Relaxed structures from a DFT study of Cl at the coincidence interface of Ir(111) with Ti(0001)

They can include metastable forms and reference structures, such as a clean host or a free molecule. Learned potentials proposed many of the starting structures, and made any amorphous part.

A slab (ClIr96Ti52, net moment 14.1 μB), relaxed in r2SCAN with the first 29 atoms held:
149
Lattice="10.8748 0 0 -5.4374 9.4178 0 0 0 33.02" pbc="T T F"
Ti -0.003 6.283 13.247
Ti 9.043 0.296 13.292
Ti 1.164 1.442 13.292
Ti 4.13 2.063 13.284
Ti 7.022 2.554 13.284
Ti -1.007 3.311 13.296
Ti 2.098 4.223 13.311
Ti 5.151 4.813 13.284
Ti -2.836 5.494 13.311
Ti 3.072 6.899 13.296
Ti 6.096 7.692 13.292
Ti -2.074 8.638 13.296
Ti 0.731 9.131 13.311
Ir 4.12 0.722 15.404
Ir 6.867 0.849 15.409
Ir 2.732 3.05 15.409
Ir 5.435 3.143 15.382
Ir 0.083 3.153 15.443
Ir 8.189 3.216 15.404
Ir -1.328 5.503 15.405
Ir 1.335 5.525 15.405
Ir 3.995 5.492 15.404
Ir 6.705 5.531 15.409
Ir -2.756 7.773 15.443
Ir -0.016 7.82 15.405
Ir 2.665 7.922 15.443
Ir 1.378 0.697 15.53
Ir 9.582 0.853 15.53
Ir 5.344 7.88 15.53
Ti 10.87 0.002 6.511
Ti 2.901 0.745 6.529
Ti 5.836 1.451 6.531
Ti 8.773 2.148 6.529
Ti 0.823 2.899 6.497
Ti 3.767 3.637 6.53
Ti 6.696 4.335 6.53
Ti -1.26 5.065 6.498
Ti 1.674 5.803 6.498
Ti 4.622 6.531 6.529
Ti -3.348 7.254 6.496
Ti -0.431 7.975 6.499
Ti 2.51 8.689 6.496
Ti -0.005 6.28 8.647
Ti 9.203 0.444 8.68
Ti 1.211 1.225 8.679
Ti 4.165 1.936 8.685
Ti 7.109 2.646 8.685
Ti -0.856 3.384 8.659
Ti 2.062 4.101 8.655
Ti 5.024 4.84 8.684
Ti -2.927 5.582 8.656
Ti 2.929 6.993 8.659
Ti 5.883 7.755 8.679
Ti -2.09 8.465 8.659
Ti 0.851 9.159 8.656
Ti 2.871 0.746 11.037
Ti 5.81 1.42 11.047
Ti 8.789 2.121 11.039
Ti 0.835 2.974 11.011
Ti 3.753 3.676 11.046
Ti 6.736 4.33 11.046
Ti -1.245 5.039 10.996
Ti 1.69 5.828 10.995
Ti 4.639 6.557 11.037
Ti -3.289 7.208 11.012
Ti -0.46 7.976 10.996
Ti 2.441 8.663 11.013
Ti 10.87 0.002 11.075
Ir 5.454 0.016 17.705
Ir 8.159 0.045 17.729
Ir 1.389 2.331 17.726
Ir 4.092 2.348 17.708
Ir -1.35 2.399 17.729
Ir 6.795 2.381 17.709
Ir 0.018 4.712 17.701
Ir 2.72 4.692 17.704
Ir 5.417 4.704 17.707
Ir 8.134 4.72 17.703
Ir -1.375 7.05 17.702
Ir 1.348 7.089 17.702
Ir 4.037 7.057 17.73
Ir 6.754 7.053 17.726
Ir -2.693 9.392 17.729
Ir -0.001 0.004 17.759
Ir 0.003 1.578 19.935
Ir 2.73 1.559 19.926
Ir 5.445 1.576 19.921
Ir 8.161 1.595 19.927
Ir -1.36 3.943 19.926
Ir 1.359 3.921 19.923
Ir 4.072 3.922 19.923
Ir 6.792 3.938 19.921
Ir -2.727 6.286 19.924
Ir -0.004 6.281 19.922
Ir 2.706 6.274 19.923
Ir 5.418 6.279 19.928
Ir -4.078 8.63 19.938
Ir -1.352 8.626 19.924
Ir 1.363 8.64 19.91
Ir 4.074 8.637 19.936
Ir 1.361 0.788 22.149
Ir 4.082 0.787 22.147
Ir 6.796 0.781 22.141
Ir -0.002 3.147 22.149
Ir 2.717 3.143 22.146
Ir 5.437 3.139 22.145
Ir 6.795 5.498 22.143
Ir 0.005 7.855 22.144
Ir 2.708 7.853 22.145
Ir 9.51 0.789 22.151
Ir 8.151 3.142 22.151
Ir -1.358 5.501 22.154
Ir 1.357 5.502 22.151
Ir 4.073 5.498 22.151
Ir -2.713 7.85 22.156
Ir 5.43 7.85 22.155
Ir 5.439 0.003 24.349
Ir 8.153 0.004 24.348
Ir -0.001 0.004 24.353
Ir 2.719 0.003 24.353
Ir -1.361 2.362 24.353
Ir 1.359 2.358 24.352
Ir 4.078 2.357 24.352
Ir 6.795 2.385 24.394
Ir -2.723 4.716 24.355
Ir -0.001 4.713 24.355
Ir 2.717 4.71 24.354
Ir 5.437 4.713 24.352
Ir -1.383 7.054 24.398
Ir 1.357 7.068 24.351
Ir 4.096 7.054 24.395
Ir 6.794 7.064 24.355
Ir -0.003 1.572 26.529
Ir 2.721 1.571 26.528
Ir 5.431 1.558 26.528
Ir 8.164 1.559 26.528
Ir -1.326 3.907 26.52
Ir 1.357 3.929 26.53
Ir 4.043 3.908 26.519
Ir 0.015 6.282 26.53
Ir 2.702 6.282 26.529
Ir 1.36 8.636 26.526
Ir 4.067 8.65 26.529
Ir -4.079 8.677 26.52
Ir -1.351 8.652 26.529
Ir 6.796 3.877 26.555
Ir -2.676 6.309 26.558
Ir 5.391 6.309 26.554
Cl 6.797 5.496 28.442

A slab (ClIr95Ti52, net moment 12.9 μB), relaxed in r2SCAN with the first 29 atoms held:
148
Lattice="10.8748 0 0 -5.4374 9.4178 0 0 0 33.02" pbc="T T F"
Ti -0.003 6.283 13.247
Ti 9.043 0.296 13.292
Ti 1.164 1.442 13.292
Ti 4.13 2.063 13.284
Ti 7.022 2.554 13.284
Ti -1.007 3.311 13.296
Ti 2.098 4.223 13.311
Ti 5.151 4.813 13.284
Ti -2.836 5.494 13.311
Ti 3.072 6.899 13.296
Ti 6.096 7.692 13.292
Ti -2.074 8.638 13.296
Ti 0.731 9.131 13.311
Ir 4.12 0.722 15.404
Ir 6.867 0.849 15.409
Ir 2.732 3.05 15.409
Ir 5.435 3.143 15.382
Ir 0.083 3.153 15.443
Ir 8.189 3.216 15.404
Ir -1.328 5.503 15.405
Ir 1.335 5.525 15.405
Ir 3.995 5.492 15.404
Ir 6.705 5.531 15.409
Ir -2.756 7.773 15.443
Ir -0.016 7.82 15.405
Ir 2.665 7.922 15.443
Ir 1.378 0.697 15.53
Ir 9.582 0.853 15.53
Ir 5.344 7.88 15.53
Cl 0.415 4.593 4.676
Ti 0.828 2.859 6.43
Ti -1.299 5.094 6.428
Ti 1.712 5.827 6.427
Ti 0.013 0.023 6.523
Ti 2.872 0.766 6.542
Ti 5.837 1.457 6.527
Ti 6.729 4.361 6.541
Ti 4.598 6.545 6.543
Ti -3.34 7.236 6.514
Ti 2.513 8.655 6.511
Ti 8.711 2.1 6.607
Ti 3.843 3.613 6.603
Ti -0.438 8.059 6.572
Ti -0.841 3.406 8.621
Ti 2.041 4.104 8.618
Ti 0.01 6.261 8.607
Ti 9.222 0.392 8.702
Ti 1.201 1.261 8.696
Ti 4.177 1.873 8.709
Ti 7.041 2.679 8.71
Ti 5.062 4.882 8.705
Ti -2.886 5.571 8.674
Ti 2.9 6.963 8.675
Ti 5.885 7.758 8.678
Ti -2.134 8.48 8.681
Ti 0.91 9.21 8.679
Ti 2.867 0.749 11.048
Ti 8.791 2.126 11.022
Ti 0.831 2.982 11.001
Ti 3.751 3.678 11.032
Ti -1.234 5.042 10.986
Ti 1.685 5.82 10.988
Ti 4.636 6.57 11.041
Ti -3.294 7.204 11.017
Ti -0.456 7.975 10.981
Ti 2.442 8.658 11.023
Ti 0.005 0.001 11.08
Ti 5.809 1.419 11.06
Ti 6.739 4.337 11.056
Ir 5.451 0.016 17.706
Ir 8.162 0.046 17.729
Ir 1.39 2.33 17.724
Ir 4.093 2.349 17.708
Ir -1.35 2.399 17.73
Ir 6.795 2.379 17.723
Ir 0.019 4.713 17.7
Ir 2.72 4.693 17.703
Ir 5.416 4.704 17.709
Ir 8.135 4.72 17.705
Ir -1.373 7.05 17.698
Ir 1.348 7.085 17.7
Ir 4.036 7.059 17.726
Ir 6.754 7.053 17.724
Ir -2.692 9.392 17.727
Ir -0.002 0.003 17.757
Ir 0.005 1.575 19.933
Ir 2.728 1.557 19.922
Ir 5.441 1.569 19.931
Ir 8.166 1.588 19.937
Ir -1.359 3.943 19.921
Ir 1.358 3.921 19.92
Ir 4.07 3.921 19.918
Ir 6.792 3.942 19.932
Ir -2.727 6.288 19.92
Ir -0.002 6.283 19.918
Ir 2.703 6.276 19.92
Ir 5.418 6.282 19.924
Ir -4.078 8.631 19.938
Ir -1.35 8.627 19.92
Ir 1.364 8.639 19.922
Ir 4.074 8.638 19.933
Ir 4.08 0.789 22.14
Ir 9.511 0.791 22.146
Ir 0.001 3.143 22.148
Ir 2.715 3.139 22.144
Ir 5.43 3.146 22.148
Ir -1.363 5.5 22.147
Ir 1.357 5.498 22.148
Ir 4.078 5.498 22.143
Ir 6.795 5.497 22.142
Ir 2.718 7.849 22.148
Ir -0.006 7.851 22.148
Ir 1.36 0.781 22.153
Ir 6.795 0.781 22.154
Ir 8.159 3.148 22.154
Ir -2.723 7.853 22.154
Ir 5.44 7.852 22.154
Ir 5.43 0.007 24.345
Ir 8.16 0.008 24.344
Ir 4.078 2.349 24.342
Ir 6.794 2.359 24.348
Ir 9.513 2.353 24.343
Ir 2.716 4.71 24.349
Ir 5.439 4.715 24.343
Ir 8.145 4.718 24.344
Ir 1.359 2.331 24.363
Ir -0.001 4.715 24.352
Ir -4.081 7.1 24.409
Ir -1.382 7.079 24.366
Ir 1.357 7.064 24.351
Ir 4.098 7.079 24.363
Ir -5.411 9.405 24.407
Ir -2.747 9.404 24.407
Ir -0.026 1.619 26.503
Ir 2.74 1.614 26.503
Ir 5.429 1.568 26.519
Ir 8.164 1.569 26.518
Ir -1.363 3.929 26.524
Ir 1.356 3.92 26.527
Ir 4.076 3.925 26.523
Ir 6.794 3.938 26.518
Ir -2.694 6.241 26.505
Ir 5.41 6.241 26.502
Ir -0.004 6.284 26.528
Ir 2.724 6.284 26.527
Ir -1.31 8.636 26.504
Ir 1.361 8.635 26.526
Ir 4.027 8.634 26.504
